Relaxed structures from a DFT study of an O dangling bond (backed by three Hf) near the interface of amorphous HfO2 on monolayer MoS2

They can include metastable forms and reference structures, such as a clean host or a free molecule. Learned potentials proposed many of the starting structures, and made any amorphous part.

A reaction's end (H10Hf46Mo16O96S32), relaxed in HSE06+D3(BJ):
200
Lattice="12.6898 0 0 0 10.9897 0 0 0 19.6023" pbc="T T T"
S 1.313 1.359 1.533
S 4.465 1.363 1.524
S 7.648 1.361 1.5
S 10.846 1.37 1.537
S 2.885 4.102 1.547
S 6.055 4.105 1.512
S 9.256 4.097 1.515
S 12.427 4.099 1.522
S 10.838 6.847 1.493
S 1.319 6.853 1.515
S 4.456 6.872 1.545
S 7.645 6.86 1.502
S 2.906 9.616 1.522
S 6.058 9.606 1.536
S 9.247 9.622 1.526
S 12.435 9.614 1.497
Mo 9.239 0.456 3.046
Mo 7.653 3.195 3.037
Mo 6.065 5.945 3.044
Mo 9.237 5.942 3.028
Mo 12.421 5.94 3.045
Mo 1.318 8.685 3.045
Mo 7.648 8.685 3.047
Mo 10.848 8.682 3.024
Mo 2.891 0.447 3.074
Mo 6.063 0.448 3.052
Mo 12.422 0.435 3.065
Mo 1.308 3.185 3.082
Mo 4.479 3.191 3.064
Mo 10.837 3.202 3.068
Mo 2.892 5.938 3.071
Mo 4.48 8.695 3.074
S 9.251 9.586 4.548
S 1.297 1.346 4.607
S 4.485 1.361 4.604
S 7.65 1.36 4.57
S 10.816 1.357 4.599
S 2.904 4.107 4.614
S 6.071 4.119 4.574
S 9.234 4.125 4.579
S 12.415 4.13 4.601
S 1.309 6.858 4.595
S 4.49 6.854 4.599
S 7.657 6.856 4.575
S 10.817 6.855 4.559
S 2.888 9.599 4.605
S 6.076 9.608 4.604
S 12.425 9.577 4.567
H 7.149 3.09 6.655
H 9.04 10.237 6.655
H 11.316 7.405 6.912
H 7.826 2.932 6.973
O 2.478 2 7.214
O 11.954 10.604 7.241
O 12.179 2.551 7.252
O 12.169 7.497 7.344
H 10.044 3.568 7.392
O 9.198 10.87 7.36
H 6.286 5.47 7.454
Hf 10.843 1.185 7.576
O 1.581 4.783 7.599
O 6.707 6.329 7.591
O 3.619 6.688 7.604
O 5.219 3.945 7.776
O 4.289 9.791 7.829
O 9.537 2.93 7.924
O 1.884 9.736 7.965
Hf 3.015 0.469 8.307
O 5.049 1.088 8.28
Hf 1.084 2.868 8.332
Hf 3.541 4.827 8.283
O 11.01 5.057 8.356
Hf 12.637 9.25 8.42
O 7.549 9.059 8.459
Hf 0.097 5.829 8.582
Hf 6.342 2.599 8.704
Hf 3.244 8.238 8.669
Hf 5.946 10.255 8.852
O 1.29 7.509 9.094
O 7.44 0.77 9.213
O 1.044 1.123 9.301
Hf 7.198 7.144 9.259
O 10.673 8.825 9.385
Hf 9.113 10.09 9.391
O 10.532 0.672 9.472
O 7.494 4.231 9.523
O 9.049 6.395 9.469
O 2.969 3.256 9.577
Hf 9.603 4.38 9.618
O 5.291 8.122 9.599
O 0.568 4.266 9.9
O 3.653 5.614 10.166
O 3.148 0.151 10.317
O 0.435 9.705 10.37
O 12.185 6.555 10.456
O 5.857 2.547 10.607
O 11.112 3.19 10.611
O 3.062 8.29 10.802
O 8.436 8.553 10.831
O 5.791 10.591 10.783
Hf 10.2 7.338 10.936
O 6.495 6.199 11.014
O 8.551 2.643 11.093
Hf 1.164 0.522 11.2
Hf 0.869 7.94 11.198
Hf 10.306 1.564 11.336
Hf 4.626 6.961 11.33
O 8.851 10.944 11.284
Hf 7.09 1.092 11.443
Hf 2.931 4.019 11.449
O 10.266 5.342 11.398
Hf 6.848 4.164 11.55
Hf 12.198 4.68 11.64
Hf 4.036 10.185 11.855
O 1.508 5.448 11.975
O 1.797 2.314 12.091
O 11.625 8.265 12.119
O 12.052 0.773 12.211
O 4.88 4.348 12.268
O 5.258 8.608 12.481
O 2.078 10.261 12.501
Hf 8.266 9.321 12.753
O 4.56 0.617 13.049
O 8.178 4.706 13.036
O 9.272 7.417 12.98
O 6.84 2.462 13.06
O 1.504 7.903 13.052
O 3.765 6.593 13.179
O 7.157 10.911 13.184
O 9.825 1.699 13.316
O 12.328 3.604 13.374
O 9.961 9.853 13.507
O 2.798 4.042 13.675
O 12.209 6.179 13.673
Hf 1.792 6.093 14.001
Hf 11.06 7.968 14.046
Hf 11.199 0.371 14.145
Hf 1.335 2.616 14.142
O 6.033 6.001 14.202
Hf 8.552 3.042 14.276
Hf 5.054 7.8 14.344
Hf 5.908 0.917 14.447
Hf 4.649 4.511 14.447
Hf 8.071 6.314 14.402
O 7.211 8.349 14.397
Hf 1.612 9.469 14.395
O 12.264 9.601 14.536
O 1.708 0.553 14.674
O 3.567 9.121 14.844
O 4.799 2.534 15.13
O 10.021 6.214 15.132
Hf 11.585 4.807 15.181
O 12.459 1.779 15.345
O 0.953 4.573 15.323
O 1.368 7.552 15.392
O 7.544 1.818 15.534
O 10.202 3.304 15.451
O 7.836 4.56 15.509
O 3.43 5.823 15.492
O 5.726 10.312 15.65
O 10.205 0.556 15.814
O 9.972 8.737 15.877
O 2.276 2.607 16.106
O 5.256 7.833 16.374
O 12.007 6.538 16.459
O 7.863 6.966 16.478
O 5.305 4.536 16.593
Hf 7.086 8.932 16.592
Hf 1.297 0.738 16.717
O 1.657 9.692 16.65
Hf 3.903 9.525 16.853
Hf 11.246 2.104 17.032
Hf 4.248 2.475 17.09
Hf 10.197 7.143 17.113
O 11.855 4.088 17.157
O 8.097 10.552 17.163
O 3.356 0.549 17.293
Hf 1.242 3.998 17.291
Hf 7.221 5.096 17.325
Hf 0.842 7.737 17.259
O 12.089 0.148 17.412
Hf 10.281 10.209 17.35
Hf 7.768 1.58 17.501
Hf 3.816 5.999 17.453
O 3.075 7.928 17.806
O 5.818 1.585 17.902
O 1.651 5.932 17.861
O 11.632 8.486 17.935
O 0.569 2.228 18.009
O 3.268 4.009 18.044
O 7.833 3.46 18.138
O 5.657 9.506 18.134
O 9.761 1.301 18.186
O 9.189 5.679 18.216
O 8.988 8.54 18.25
O 5.687 6.095 18.516
H 5.832 10.395 18.467
H 9.561 4.895 18.626
H 5.851 6.855 19.078
H 8.879 8.428 19.195

A reaction's end (H10Hf46Mo16O96S32), relaxed in HSE06+D3(BJ):
200
Lattice="12.6898 0 0 0 10.9897 0 0 0 19.6023" pbc="T T T"
S 1.331 1.366 1.538
S 4.487 1.371 1.531
S 7.669 1.368 1.512
S 10.863 1.377 1.548
S 6.077 4.112 1.52
S 9.277 4.102 1.524
S 12.444 4.106 1.531
S 1.337 6.86 1.524
S 7.667 6.868 1.51
S 10.857 6.852 1.503
S 2.926 9.623 1.529
S 6.08 9.615 1.544
S 9.267 9.631 1.536
S 12.453 9.619 1.505
S 2.905 4.11 1.554
S 4.476 6.882 1.552
Mo 7.675 3.203 3.047
Mo 9.257 5.946 3.038
Mo 6.086 5.953 3.05
Mo 10.867 8.689 3.033
Mo 12.441 0.441 3.071
Mo 2.911 0.455 3.079
Mo 6.083 0.456 3.063
Mo 9.258 0.463 3.06
Mo 1.327 3.193 3.088
Mo 4.5 3.199 3.071
Mo 10.856 3.209 3.08
Mo 2.913 5.947 3.078
Mo 12.441 5.946 3.055
Mo 1.338 8.692 3.052
Mo 4.5 8.704 3.081
Mo 7.669 8.693 3.056
S 1.315 1.352 4.61
S 4.503 1.37 4.611
S 7.669 1.371 4.585
S 10.838 1.363 4.614
S 2.925 4.115 4.621
S 6.091 4.128 4.579
S 9.254 4.13 4.594
S 12.435 4.135 4.611
S 1.33 6.866 4.603
S 4.512 6.863 4.604
S 7.676 6.862 4.583
S 10.837 6.861 4.567
S 2.908 9.608 4.612
S 6.096 9.615 4.613
S 9.271 9.592 4.56
S 12.445 9.583 4.574
H 7.139 3.21 6.689
H 9.063 10.241 6.672
H 11.342 7.366 6.903
H 7.795 2.986 7.002
O 2.455 1.943 7.195
O 12.189 2.562 7.289
O 11.986 10.568 7.265
H 6.272 5.508 7.421
O 12.182 7.448 7.362
O 9.241 10.852 7.392
O 3.597 6.72 7.531
Hf 10.904 1.17 7.604
O 1.561 4.764 7.589
O 6.704 6.356 7.587
O 5.189 3.995 7.699
O 4.302 9.759 7.856
O 1.897 9.677 7.98
O 9.396 2.627 8.23
Hf 3.521 4.876 8.221
Hf 2.998 0.415 8.296
O 5.013 1.083 8.25
Hf 1.121 2.841 8.337
O 11.04 4.963 8.396
Hf 12.655 9.206 8.447
O 7.556 9.078 8.468
H 8.758 1.997 8.621
Hf 0.092 5.797 8.591
Hf 6.217 2.643 8.713
Hf 3.268 8.197 8.713
Hf 5.964 10.288 8.826
O 1.299 7.462 9.12
O 7.424 0.875 9.167
O 1.057 1.097 9.304
Hf 7.192 7.155 9.263
O 10.684 8.756 9.384
Hf 9.168 10.037 9.397
O 10.617 0.575 9.51
O 3.029 3.259 9.516
O 7.449 4.215 9.521
O 9.04 6.358 9.457
Hf 9.596 4.331 9.595
O 5.281 8.077 9.616
O 0.689 4.243 9.98
O 3.59 5.677 10.091
O 3.151 0.114 10.3
O 0.454 9.659 10.391
O 12.154 6.51 10.45
O 5.804 2.561 10.63
O 11.144 3.16 10.604
O 8.448 8.533 10.824
O 5.817 10.592 10.754
Hf 10.18 7.285 10.944
O 3.065 8.258 10.86
O 6.525 6.213 11.021
O 8.554 2.642 11.104
Hf 1.164 0.489 11.209
Hf 0.869 7.868 11.219
O 8.828 10.942 11.249
Hf 10.313 1.542 11.33
Hf 7.08 1.118 11.437
Hf 2.806 4.055 11.359
O 10.239 5.289 11.403
Hf 4.625 6.874 11.379
Hf 6.823 4.186 11.538
Hf 12.174 4.662 11.646
Hf 4.046 10.139 11.821
O 1.475 5.552 11.969
O 1.773 2.322 12.059
O 11.611 8.229 12.11
O 12.055 0.761 12.219
O 4.819 4.514 12.171
O 5.293 8.581 12.454
O 2.112 10.279 12.518
Hf 8.256 9.327 12.74
O 4.581 0.578 13.018
O 6.8 2.494 13.048
O 8.152 4.719 13.031
O 9.259 7.413 12.978
O 1.47 7.931 13.079
O 7.177 10.942 13.177
O 9.821 1.698 13.307
O 3.748 6.637 13.257
O 12.322 3.609 13.373
O 9.955 9.856 13.487
O 2.77 4.066 13.613
O 12.193 6.184 13.691
Hf 1.769 6.113 14.021
Hf 11.049 7.976 14.041
Hf 11.192 0.376 14.149
Hf 1.331 2.627 14.13
O 6.016 6.031 14.204
Hf 8.541 3.051 14.257
Hf 5.078 7.862 14.348
Hf 5.89 0.925 14.431
Hf 4.61 4.555 14.421
Hf 8.06 6.32 14.402
O 7.226 8.367 14.402
Hf 1.608 9.487 14.404
O 12.254 9.608 14.534
O 1.701 0.57 14.671
O 3.559 9.134 14.854
O 4.779 2.56 15.086
O 10.011 6.229 15.138
Hf 11.569 4.816 15.194
O 12.451 1.79 15.339
O 0.934 4.574 15.318
O 10.188 3.311 15.441
O 1.362 7.564 15.414
O 7.537 1.826 15.51
O 7.832 4.567 15.502
O 3.369 5.761 15.526
O 5.728 10.296 15.618
O 10.193 0.565 15.815
O 9.964 8.751 15.879
O 2.273 2.625 16.091
O 5.246 7.835 16.384
O 11.997 6.539 16.481
O 7.852 6.973 16.48
O 5.297 4.543 16.577
Hf 7.084 8.941 16.602
Hf 1.297 0.753 16.715
O 1.648 9.707 16.66
Hf 3.891 9.531 16.861
Hf 11.241 2.11 17.03
Hf 4.246 2.501 17.059
Hf 10.184 7.155 17.116
O 11.846 4.09 17.159
O 8.09 10.565 17.161
O 3.356 0.564 17.273
Hf 1.238 4.01 17.287
Hf 7.211 5.1 17.318
Hf 0.831 7.745 17.276
O 12.084 0.16 17.408
Hf 10.274 10.22 17.354
Hf 7.767 1.594 17.477
Hf 3.804 6 17.463
O 3.063 7.934 17.814
O 5.815 1.593 17.86
O 1.639 5.938 17.88
O 11.618 8.501 17.941
O 0.572 2.239 18.004
O 3.262 4.01 18.047
O 7.825 3.467 18.133
O 5.648 9.541 18.127
O 9.756 1.312 18.183
O 9.178 5.688 18.215
O 8.969 8.552 18.252
H 5.818 10.44 18.44
O 5.679 6.081 18.519
H 9.551 4.907 18.631
H 5.846 6.812 19.116
H 8.857 8.437 19.197
